Relaxed structures from a DFT study of P on Si's site next to interstitial H in SiC (F-43m)

They can include metastable forms and reference structures, such as a clean host or a free molecule. Learned potentials proposed many of the starting structures, and made any amorphous part.

A periodic cell (C128HPSi127, charge +2), relaxed in HSE06:
257
Lattice="-8.6979 8.6979 8.6979 8.6979 -8.6979 8.6979 8.6979 8.6979 -8.6979" pbc="T T T"
C 7.607 7.61 -7.607
Si 8.673 6.527 -6.505
C 7.602 5.435 -5.429
C 5.433 7.611 -5.434
C 9.78 7.611 -5.433
C 7.609 9.785 -5.435
Si 4.347 4.349 -4.348
Si 8.694 4.351 -4.346
Si 6.515 6.524 -4.343
Si 4.346 8.697 -4.347
Si 8.689 8.703 -4.341
Si 6.521 10.872 -4.349
C 3.26 3.258 -3.259
C 7.611 3.263 -3.262
C 11.959 3.271 -3.271
C 5.432 5.435 -3.259
C 9.794 5.436 -3.271
C 3.26 7.611 -3.262
C 7.608 7.611 -3.26
C 5.435 9.788 -3.259
C 3.271 11.97 -3.258
Si 4.35 2.178 -2.175
Si 8.701 2.178 -2.177
Si 13.049 2.175 -2.175
Si 2.175 4.349 -2.173
Si 6.522 4.351 -2.175
Si 10.874 4.351 -2.173
Si 4.346 6.522 -2.174
Si 8.698 6.526 -2.175
Si 6.521 8.696 -2.172
Si 4.348 10.864 -2.172
C 3.259 1.078 -1.079
C 7.611 1.088 -1.087
C 11.958 1.089 -1.091
C 1.088 3.258 -1.086
C 5.435 3.261 -1.087
C 9.786 3.263 -1.09
C 3.261 5.435 -1.087
C 7.612 5.435 -1.091
C 5.435 7.61 -1.087
C 3.261 9.784 -1.087
C 1.109 11.982 -1.084
Si 4.359 0.014 -0.005
Si 8.704 0.003 -0.004
Si 13.045 0 -0.002
Si 17.384 0.006 0.008
Si 2.173 2.179 0.004
Si 6.526 2.181 -0.004
Si 10.872 2.175 -0.003
Si 15.219 2.173 0.001
Si 0.001 4.348 0
Si 8.698 4.349 -0.003
Si 4.348 4.351 0
Si 2.173 6.522 -0.002
Si 6.523 6.522 -0.002
Si 4.349 8.691 0.001
Si 8.696 8.696 0.001
Si 2.171 10.857 0
Si 6.529 10.861 0.008
Si 4.352 12.965 0.054
Si 2.092 15.225 0.054
C 11.959 -1.086 1.087
C 1.096 1.077 1.089
C 5.434 1.084 1.084
C 9.784 1.087 1.087
C 14.132 1.086 1.086
C -1.084 3.257 1.085
C 3.261 3.261 1.088
C 7.61 3.261 1.087
C 11.958 3.261 1.085
C 1.088 5.435 1.085
C 5.437 5.436 1.087
C 9.784 5.436 1.085
C -1.087 7.611 1.085
C 3.26 7.609 1.087
C 7.609 7.609 1.086
C 1.085 9.784 1.087
C 5.435 9.781 1.091
C 3.251 11.935 1.111
C 1.062 14.124 1.111
P 4.344 -2.179 2.184
Si 8.705 -2.176 2.175
Si 13.045 -2.175 2.175
Si 2.165 0.011 2.201
Si 6.525 0.002 2.157
Si 10.873 0.001 2.174
Si 15.214 0.002 2.177
Si -0.001 2.174 2.178
Si 4.347 2.182 2.175
Si 8.694 2.171 2.171
Si 13.045 2.172 2.17
Si 10.869 4.346 2.167
Si 2.173 4.351 2.175
Si 6.523 4.35 2.174
Si 0.004 6.524 2.169
Si 4.348 6.522 2.175
Si 8.695 6.522 2.17
Si 2.174 8.693 2.175
Si 6.525 8.691 2.177
Si 4.352 10.848 2.193
Si 0 10.873 2.173
Si 2.165 13.038 2.174
C 3.297 -3.226 3.226
C 5.394 -1.129 3.221
C 7.612 -3.262 3.263
C 11.958 -3.263 3.262
C 9.784 -1.087 3.261
C 3.261 1.089 3.263
C 7.599 1.076 3.26
C 11.96 1.09 3.264
C 1.086 3.261 3.262
C 5.436 3.261 3.261
C 9.783 3.26 3.262
C -1.083 5.433 3.254
C 3.26 5.435 3.262
C 7.613 5.437 3.264
C 1.087 7.609 3.261
C 5.436 7.608 3.264
C -1.084 9.788 3.261
C 3.26 9.777 3.269
C 7.61 9.784 3.263
C 1.093 11.966 3.267
C 5.436 11.955 3.265
Si 10.873 -2.176 4.349
Si 8.698 -0.002 4.347
Si 6.521 2.175 4.347
Si 10.87 2.172 4.345
Si 0 4.349 4.349
Si 8.695 4.347 4.345
Si 13.046 4.341 4.324
Si 4.347 4.35 4.349
Si -2.154 6.53 4.324
Si 2.174 6.522 4.35
Si 10.864 6.523 4.324
Si 0.006 8.701 4.344
Si 8.697 8.696 4.349
Si -2.172 10.879 4.344
Si 4.367 -4.355 4.358
Si 8.704 -4.354 4.355
Si 2.168 -2.156 4.358
Si 6.527 -2.193 4.355
Si 4.33 0.004 4.355
Si 2.169 2.181 4.355
Si 6.522 6.521 4.35
Si 4.349 8.69 4.354
Si 2.176 10.869 4.352
Si 6.528 10.864 4.357
C 7.612 -5.438 5.438
C 5.436 -3.262 5.438
C 9.785 -3.262 5.436
C 3.261 -1.087 5.438
C 7.6 -1.087 5.425
C 1.085 1.089 5.438
C 5.436 1.077 5.425
C 9.785 1.089 5.436
C -1.092 3.263 5.439
C 3.261 3.262 5.436
C 7.612 3.262 5.436
C -3.25 5.424 5.413
C 1.083 5.435 5.439
C 5.436 5.435 5.436
C 9.795 5.446 5.44
C -1.086 7.61 5.433
C 3.26 7.607 5.438
C 7.613 7.61 5.439
C -3.263 9.787 5.433
C 1.088 9.786 5.436
C 5.436 9.783 5.437
Si -4.276 6.597 6.367
Si 8.698 -6.525 6.527
Si 6.527 -4.353 6.53
Si 4.35 -2.173 6.531
Si 8.696 -2.178 6.521
Si 2.169 0.004 6.53
Si 6.524 0.001 6.523
Si 10.871 -0.004 6.521
Si -0.002 2.175 6.527
Si 4.345 2.173 6.521
Si 8.701 2.178 6.519
Si -2.169 4.345 6.528
Si 2.174 4.35 6.525
Si 6.519 4.348 6.521
Si 10.866 4.343 6.487
Si 0.003 6.525 6.523
Si 4.347 6.521 6.524
Si 8.69 6.523 6.526
Si -6.528 8.704 6.528
Si -2.158 8.715 6.508
Si 2.176 8.697 6.522
Si 6.521 8.696 6.526
C 7.611 -7.612 7.612
C 5.436 -5.437 7.61
C 3.262 -3.261 7.61
C 7.611 -3.262 7.61
C 1.086 -1.087 7.61
C 5.438 -1.085 7.61
C 9.781 -1.087 7.607
C -1.089 1.088 7.612
C 3.261 1.088 7.61
C 7.616 1.093 7.608
C -3.262 3.264 7.623
C 1.083 3.263 7.612
C 5.436 3.258 7.607
C -1.097 5.434 7.619
C 3.26 5.435 7.611
C 7.609 5.436 7.611
C -7.609 7.611 7.623
C -3.266 7.607 7.592
C 1.086 7.61 7.611
C 5.435 7.61 7.611
C -5.435 5.438 7.686
H -4.683 6.189 8.018
Si 4.349 -4.35 8.697
Si 2.173 -2.174 8.697
Si 6.525 -2.175 8.697
Si 4.348 0.002 8.697
Si 8.697 -0.002 8.695
Si 2.173 2.176 8.698
Si 6.521 2.174 8.695
Si 0.004 4.348 8.702
Si 4.347 4.348 8.696
Si 8.682 4.345 8.698
Si -2.161 6.534 8.693
Si 2.177 6.523 8.698
Si 6.516 6.523 8.699
C 5.437 -3.263 9.783
C 3.26 -1.086 9.783
C 1.082 1.091 9.783
C 5.436 1.088 9.783
C -1.098 3.271 9.787
C 3.26 3.263 9.783
C 7.609 3.26 9.785
C 1.086 5.436 9.786
C 5.434 5.435 9.785
C -3.305 5.467 9.824
C -5.406 7.568 9.824
C -1.091 7.609 9.782
Si 6.526 -4.352 10.866
Si 4.35 -2.173 10.863
Si 2.171 0.003 10.866
Si 6.528 0.005 10.865
Si -0.001 2.174 10.876
Si 4.349 2.179 10.866
Si -2.164 4.339 10.899
Si 2.176 4.348 10.873
Si 6.518 4.349 10.872
C 5.438 -5.439 11.954
C 3.261 -3.262 11.953
C 1.084 -1.085 11.954
C 5.438 -1.085 11.954
C 3.258 1.092 11.952
C 1.086 3.261 11.96
C 5.434 3.262 11.959
Si 4.355 0.021 13.021
Si 2.174 2.175 13.047
C 3.249 -1.075 14.111
C 1.088 1.083 14.137

A periodic cell (C128HPSi127), relaxed in HSE06:
257
Lattice="-8.6979 8.6979 8.6979 8.6979 -8.6979 8.6979 8.6979 8.6979 -8.6979" pbc="T T T"
C 7.642 7.643 -7.591
Si 8.714 6.522 -6.509
Si 6.521 8.714 -6.509
C 7.611 5.441 -5.441
C 5.441 7.612 -5.441
Si 8.699 4.349 -4.35
Si 6.525 6.525 -4.35
Si 4.349 8.7 -4.35
Si 13.049 4.345 -4.346
C 3.264 3.264 -3.264
C 7.61 3.264 -3.263
C 11.963 3.259 -3.259
C 5.438 5.438 -3.264
C 9.786 5.435 -3.261
C 3.263 7.611 -3.263
C 7.611 7.611 -3.261
C 5.435 9.786 -3.261
C 3.258 11.963 -3.259
Si 4.354 2.18 -2.177
Si 8.698 2.175 -2.175
Si 10.874 4.346 -2.174
Si 2.18 4.355 -2.177
Si 6.524 4.351 -2.175
Si 4.351 6.525 -2.175
Si 8.698 6.523 -2.173
Si 2.175 8.699 -2.175
Si 6.522 8.699 -2.173
Si 4.346 10.875 -2.174
C 3.269 1.094 -1.088
C 7.611 1.087 -1.088
C 11.954 1.092 -1.086
C 1.093 3.27 -1.088
C 5.438 3.264 -1.088
C 9.783 3.263 -1.087
C 3.263 5.438 -1.088
C 7.61 5.437 -1.087
C 1.087 7.611 -1.088
C 5.436 7.611 -1.087
C 3.263 9.784 -1.087
C 1.092 11.955 -1.086
Si 4.353 0.001 0.001
Si 8.699 0 0
Si 13.032 -0.001 -0.001
Si 2.165 2.165 -0.013
Si 6.525 2.175 -0.001
Si 10.87 2.177 0
Si 4.344 4.345 -0.002
Si 8.697 4.349 0
Si 0 4.353 0.001
Si 2.174 6.525 -0.001
Si 6.521 6.522 0.001
Si -0.001 8.699 0
Si 4.349 8.698 0
Si 2.176 10.87 0
C 1.032 1.032 1.032
C 3.269 -1.088 1.094
C 7.611 -1.088 1.087
C 11.954 -1.086 1.092
C 5.437 1.087 1.087
C 9.784 1.089 1.089
C 14.134 1.088 1.088
C 3.248 3.249 1.084
C -1.089 3.269 1.094
C 7.61 3.261 1.086
C 11.958 3.263 1.089
C 1.087 5.437 1.087
C 5.431 5.432 1.087
C 9.785 5.436 1.087
C -1.089 7.611 1.087
C 3.26 7.611 1.086
C 7.609 7.61 1.087
C 1.088 9.784 1.089
C 5.436 9.786 1.087
C -1.087 11.955 1.092
C 3.262 11.959 1.089
C 1.087 14.135 1.088
Si 4.354 -2.177 2.18
Si 8.698 -2.175 2.175
Si 2.165 -0.013 2.165
Si 6.525 -0.001 2.175
Si 10.87 0 2.177
Si -0.014 2.165 2.165
Si 4.345 2.172 2.172
Si 8.698 2.177 2.177
Si 13.044 2.177 2.177
Si 2.171 4.346 2.172
Si 6.522 4.345 2.173
Si -2.178 4.355 2.18
Si 10.871 4.351 2.178
Si -0.001 6.525 2.175
Si 4.345 6.523 2.173
Si 8.697 6.523 2.175
Si -2.176 8.699 2.175
Si 2.176 8.698 2.177
Si 6.522 8.698 2.175
Si 0 10.87 2.177
Si 4.35 10.871 2.178
Si 2.176 13.044 2.177
C 3.248 1.084 3.249
C 1.084 3.249 3.249
C 3.264 -3.264 3.264
C 7.61 -3.263 3.264
C 11.963 -3.259 3.259
C 1.093 -1.088 3.27
C 5.438 -1.088 3.264
C 9.783 -1.087 3.263
C -1.089 1.094 3.269
C 7.61 1.086 3.261
C 11.958 1.089 3.263
C -3.264 3.264 3.264
C 5.432 3.258 3.258
C 9.784 3.265 3.266
C -1.088 5.438 3.264
C 3.258 5.432 3.258
C 7.609 5.431 3.257
C -3.264 7.611 3.264
C 1.085 7.611 3.261
C 5.43 7.609 3.256
C -1.088 9.784 3.263
C 3.265 9.784 3.266
C -3.259 11.963 3.259
C 1.088 11.959 3.263
Si 8.699 -4.35 4.349
Si 13.049 -4.346 4.345
Si 10.874 -2.174 4.346
Si 4.344 -0.002 4.345
Si 8.697 0 4.349
Si 2.171 2.172 4.346
Si 6.522 2.173 4.345
Si -0.002 4.345 4.345
Si 4.347 4.348 4.348
Si 2.172 6.523 4.345
Si 6.52 6.521 4.336
Si -4.351 8.7 4.349
Si 0 8.698 4.349
Si 8.697 8.697 4.335
Si -2.174 10.875 4.346
Si 2.18 -2.177 4.355
Si 6.524 -2.175 4.351
Si 0 0.001 4.353
Si -2.178 2.18 4.355
Si 10.871 2.178 4.351
Si 8.697 4.357 4.357
Si 13.042 4.351 4.352
Si -2.176 6.525 4.351
Si 10.862 6.523 4.356
Si 4.357 8.697 4.357
Si 2.177 10.871 4.351
Si 6.523 10.862 4.356
C 7.611 -5.441 5.441
C 5.438 -3.263 5.438
C 9.786 -3.261 5.435
C 3.263 -1.088 5.438
C 7.61 -1.087 5.437
C 1.087 1.087 5.437
C 5.431 1.087 5.432
C 9.785 1.087 5.436
C -1.088 3.263 5.438
C 3.258 3.258 5.432
C 7.609 3.256 5.431
C -3.264 5.438 5.438
C 1.086 5.432 5.432
C 5.435 5.435 5.435
C -5.441 7.612 5.441
C -1.087 7.611 5.437
C 3.256 7.609 5.431
C 7.611 7.611 5.388
C -3.261 9.786 5.435
C 1.086 9.786 5.436
C 9.774 5.453 5.453
C 5.453 9.774 5.453
Si 8.714 -6.509 6.522
Si 6.525 -4.35 6.525
Si 4.351 -2.175 6.525
Si 8.698 -2.173 6.523
Si 2.174 -0.001 6.525
Si 6.521 0.001 6.522
Si -0.001 2.175 6.525
Si 4.345 2.173 6.523
Si 8.697 2.175 6.523
Si 2.172 4.345 6.523
Si 6.52 4.336 6.521
Si -2.176 4.351 6.525
Si 10.862 4.356 6.523
Si -4.351 6.525 6.525
Si 0 6.522 6.522
Si 4.335 6.521 6.521
Si -6.509 8.714 6.522
Si -2.174 8.699 6.523
Si 2.175 8.698 6.523
Si 4.355 10.862 6.523
Si 8.649 6.555 6.555
Si 6.554 8.65 6.555
C 7.642 -7.591 7.642
C 5.441 -5.441 7.612
C 3.263 -3.263 7.611
C 7.611 -3.261 7.611
C 1.087 -1.088 7.611
C 5.436 -1.087 7.611
C -1.088 1.087 7.611
C 3.26 1.086 7.611
C 7.609 1.087 7.61
C -3.264 3.264 7.611
C 1.085 3.261 7.611
C 5.43 3.257 7.609
C -5.441 5.441 7.612
C -1.087 5.437 7.611
C 3.256 5.431 7.609
C 7.61 5.387 7.611
C -7.592 7.642 7.643
C -3.262 7.611 7.611
C 1.087 7.61 7.61
C 5.387 7.611 7.611
H 7.628 7.629 7.629
Si 6.554 6.555 8.65
P 8.641 8.642 8.642
Si 6.521 -6.509 8.714
Si 4.349 -4.35 8.7
Si 2.175 -2.175 8.699
Si 6.522 -2.173 8.699
Si -0.001 0 8.699
Si 4.349 0 8.698
Si -2.176 2.175 8.699
Si 2.176 2.177 8.698
Si 6.522 2.175 8.698
Si -4.351 4.349 8.7
Si 0 4.35 8.698
Si 8.697 4.335 8.697
Si 4.357 4.357 8.697
Si -6.509 6.522 8.714
Si -2.174 6.523 8.699
Si 2.175 6.523 8.698
C 5.435 -3.261 9.786
C 3.263 -1.087 9.784
C 1.088 1.089 9.784
C 5.436 1.087 9.786
C -1.088 3.263 9.784
C 3.265 3.266 9.784
C -3.261 5.435 9.786
C 1.086 5.436 9.786
C 5.453 5.453 9.774
Si 4.346 -2.174 10.875
Si 2.176 0 10.87
Si 0 2.177 10.87
Si 4.35 2.178 10.871
Si -2.174 4.346 10.875
Si 2.177 4.351 10.871
Si 6.523 4.356 10.862
Si 4.355 6.523 10.862
C 3.258 -3.259 11.963
C 1.092 -1.086 11.955
C -1.087 1.092 11.955
C 3.262 1.089 11.959
C -3.259 3.259 11.963
C 1.088 3.263 11.959
Si 2.176 2.177 13.044
C 1.087 1.088 14.135

A periodic cell (C128HPSi127, charge +2), relaxed in DD-r2SCAN (15.3% exact exchange):
257
Lattice="-8.6886 8.6886 8.6886 8.6886 -8.6886 8.6886 8.6886 8.6886 -8.6886" pbc="T T T"
C 7.599 7.602 -7.598
Si 8.664 6.52 -6.497
C 7.594 5.429 -5.422
C 5.428 7.604 -5.427
C 9.77 7.604 -5.426
Si 4.343 4.345 -4.343
Si 8.685 4.347 -4.341
Si 6.508 6.518 -4.338
Si 4.342 8.688 -4.342
Si 8.68 8.695 -4.335
Si 6.514 10.861 -4.343
C 3.257 3.255 -3.255
C 7.603 3.26 -3.258
C 11.947 3.268 -3.266
C 5.427 5.43 -3.255
C 9.783 5.431 -3.266
C 3.257 7.603 -3.257
C 7.6 7.603 -3.256
C 5.429 9.778 -3.254
C 3.267 11.956 -3.255
Si 4.346 2.176 -2.172
Si 8.693 2.177 -2.174
Si 13.035 2.173 -2.172
Si 2.173 4.344 -2.169
Si 6.515 4.347 -2.172
Si 10.863 4.347 -2.17
Si 4.342 6.516 -2.17
Si 8.688 6.519 -2.172
Si 6.514 8.688 -2.168
Si 4.343 10.853 -2.168
C 3.257 1.077 -1.077
C 7.604 1.088 -1.086
C 11.946 1.088 -1.089
C 1.088 3.255 -1.084
C 5.429 3.258 -1.085
C 9.776 3.26 -1.088
C 3.257 5.43 -1.085
C 7.604 5.43 -1.089
C 5.429 7.602 -1.085
C 3.257 9.774 -1.085
C 1.107 11.968 -1.082
C 3.251 14.113 -1.005
Si 4.354 0.016 -0.005
Si 8.696 0.003 -0.004
Si 13.032 0 -0.001
Si 17.366 0.006 0.01
Si 2.171 2.177 0.005
Si 6.519 2.18 -0.004
Si 10.861 2.173 -0.002
Si 15.203 2.171 0.002
Si 0.002 4.344 0.001
Si 4.344 4.347 0.001
Si 8.689 4.345 -0.002
Si 2.171 6.515 -0.001
Si 6.516 6.516 -0.001
Si 4.344 8.682 0.002
Si 8.687 8.688 0.002
Si 2.168 10.846 0.001
Si 6.522 10.85 0.01
Si 4.346 12.952 0.056
Si 2.091 15.207 0.056
C 11.946 -1.085 1.087
C 1.094 1.077 1.089
C 5.429 1.083 1.084
C 9.773 1.086 1.086
C 14.118 1.086 1.086
C -1.083 3.254 1.085
C 3.258 3.258 1.088
C 7.602 3.258 1.086
C 11.946 3.258 1.085
C 1.087 5.429 1.085
C 5.431 5.43 1.087
C 9.773 5.43 1.085
C -1.085 7.603 1.084
C 3.257 7.601 1.086
C 7.601 7.602 1.086
C 1.084 9.774 1.086
C 5.43 9.771 1.091
C -1.087 11.945 1.086
C 3.248 11.922 1.112
C 1.06 14.11 1.112
P 4.339 -2.176 2.182
Si 8.696 -2.173 2.174
Si 13.031 -2.172 2.174
Si 2.162 0.012 2.2
Si 6.518 0.002 2.155
Si 10.862 0.001 2.172
Si 15.198 0.002 2.176
Si -0.001 2.172 2.177
Si 4.343 2.18 2.174
Si 8.685 2.169 2.169
Si 13.031 2.17 2.168
Si 2.171 4.347 2.174
Si 6.516 4.346 2.172
Si 10.857 4.341 2.165
Si 0.005 6.517 2.167
Si 4.344 6.515 2.174
Si 8.686 6.516 2.168
Si 2.172 8.684 2.173
Si 6.518 8.682 2.176
Si 4.347 10.836 2.192
Si 0.001 10.862 2.171
Si 2.162 13.023 2.172
C 3.293 -3.223 3.225
C 5.39 -1.126 3.219
C 7.604 -3.258 3.261
C 11.946 -3.259 3.26
C 9.773 -1.085 3.258
C -1.088 1.087 3.26
C 3.258 1.088 3.261
C 7.591 1.075 3.257
C 11.947 1.089 3.261
C 1.085 3.258 3.26
C 5.431 3.258 3.258
C 9.772 3.256 3.259
C -1.081 5.427 3.252
C 3.257 5.43 3.26
C 7.605 5.431 3.261
C 1.086 7.601 3.258
C 5.431 7.6 3.261
C -1.083 9.778 3.258
C 3.257 9.767 3.267
C 5.431 11.943 3.263
C 1.092 11.954 3.264
Si 10.862 -2.173 4.345
Si 8.688 -0.002 4.342
Si 6.514 2.172 4.342
Si 10.858 2.169 4.341
Si 0 4.345 4.346
Si 4.343 4.346 4.345
Si 8.685 4.342 4.341
Si 13.032 4.337 4.32
Si -2.15 6.524 4.318
Si 2.172 6.516 4.346
Si 6.516 6.515 4.347
Si 10.853 6.516 4.32
Si 0.007 8.692 4.34
Si 8.688 8.687 4.345
Si -2.169 10.868 4.34
Si 2.174 10.858 4.348
Si 4.363 -4.351 4.355
Si 8.695 -4.349 4.351
Si 2.165 -2.152 4.355
Si 6.52 -2.191 4.351
Si 4.325 0.005 4.351
Si 2.167 2.179 4.351
Si 4.345 8.681 4.351
Si 6.522 10.852 4.353
C 7.604 -5.432 5.433
C 5.431 -3.258 5.433
C 9.775 -3.259 5.431
C 3.258 -1.085 5.433
C 7.593 -1.085 5.42
C 1.083 1.088 5.433
C 5.43 1.077 5.42
C 9.775 1.088 5.43
C -1.091 3.26 5.434
C 3.257 3.259 5.431
C 7.604 3.259 5.43
C -3.246 5.419 5.408
C 1.082 5.43 5.434
C 5.43 5.43 5.431
C 9.784 5.44 5.434
C -1.084 7.603 5.427
C 3.257 7.599 5.433
C 7.606 7.602 5.434
C -3.258 9.777 5.427
C 1.087 9.776 5.431
C 5.431 9.773 5.433
Si -4.264 6.597 6.355
Si 8.689 -6.518 6.521
Si 6.521 -4.349 6.524
Si 4.345 -2.171 6.525
Si 8.687 -2.175 6.515
Si 2.167 0.005 6.524
Si 6.517 0.001 6.517
Si 10.859 -0.004 6.515
Si -0.002 2.174 6.521
Si 4.341 2.171 6.515
Si 8.692 2.176 6.513
Si -2.167 4.341 6.523
Si 2.172 4.346 6.519
Si 6.512 4.343 6.515
Si 10.854 4.338 6.479
Si 0.003 6.519 6.517
Si 4.343 6.515 6.518
Si 8.681 6.516 6.52
Si -6.521 8.695 6.523
Si -2.154 8.708 6.501
Si 2.174 8.688 6.516
Si 6.515 8.686 6.52
C 7.603 -7.604 7.605
C 5.43 -5.431 7.603
C 3.259 -3.257 7.603
C 7.603 -3.259 7.603
C 1.085 -1.086 7.603
C 5.432 -1.084 7.603
C 9.771 -1.086 7.599
C -1.088 1.087 7.605
C 3.257 1.087 7.603
C 7.607 1.091 7.6
C -3.259 3.262 7.617
C 1.082 3.26 7.605
C 5.43 3.255 7.599
C -1.096 5.429 7.611
C 3.257 5.43 7.604
C 7.601 5.43 7.604
C -7.599 7.602 7.617
C -3.261 7.6 7.585
C 1.085 7.602 7.603
C 5.429 7.602 7.604
H -4.682 6.179 7.976
Si 4.344 -4.345 8.689
Si 2.171 -2.172 8.689
Si 6.518 -2.172 8.688
Si 4.344 0.002 8.688
Si 8.688 -0.002 8.686
Si 2.171 2.174 8.689
Si 6.514 2.172 8.686
Si 0.004 4.344 8.694
Si 4.343 4.344 8.687
Si 8.673 4.341 8.69
Si -2.157 6.527 8.684
Si 2.174 6.517 8.69
Si 6.51 6.517 8.691
C 5.432 -3.259 9.773
C 3.257 -1.084 9.773
C 1.081 1.09 9.774
C 5.43 1.088 9.773
C -1.096 3.267 9.777
C 3.257 3.26 9.773
C 1.085 5.431 9.776
C 5.429 5.43 9.775
C -3.3 5.46 9.813
C -5.401 7.561 9.813
C -1.089 7.601 9.772
Si 6.519 -4.346 10.855
Si 4.345 -2.171 10.852
Si 2.169 0.003 10.855
Si 6.521 0.005 10.854
Si 0 2.172 10.866
Si 4.345 2.177 10.855
Si -2.161 4.335 10.889
Si 2.174 4.344 10.862
Si 6.511 4.345 10.862
C 5.432 -5.433 11.942
C 3.258 -3.258 11.941
C 1.083 -1.084 11.942
C 5.433 -1.083 11.942
C -1.086 1.085 11.949
C 3.255 1.092 11.94
C 1.085 3.258 11.949
C 5.429 3.259 11.946
Si 4.352 0.022 13.007
Si 2.172 2.173 13.034
C 3.247 -1.073 14.097
C 1.088 1.081 14.123
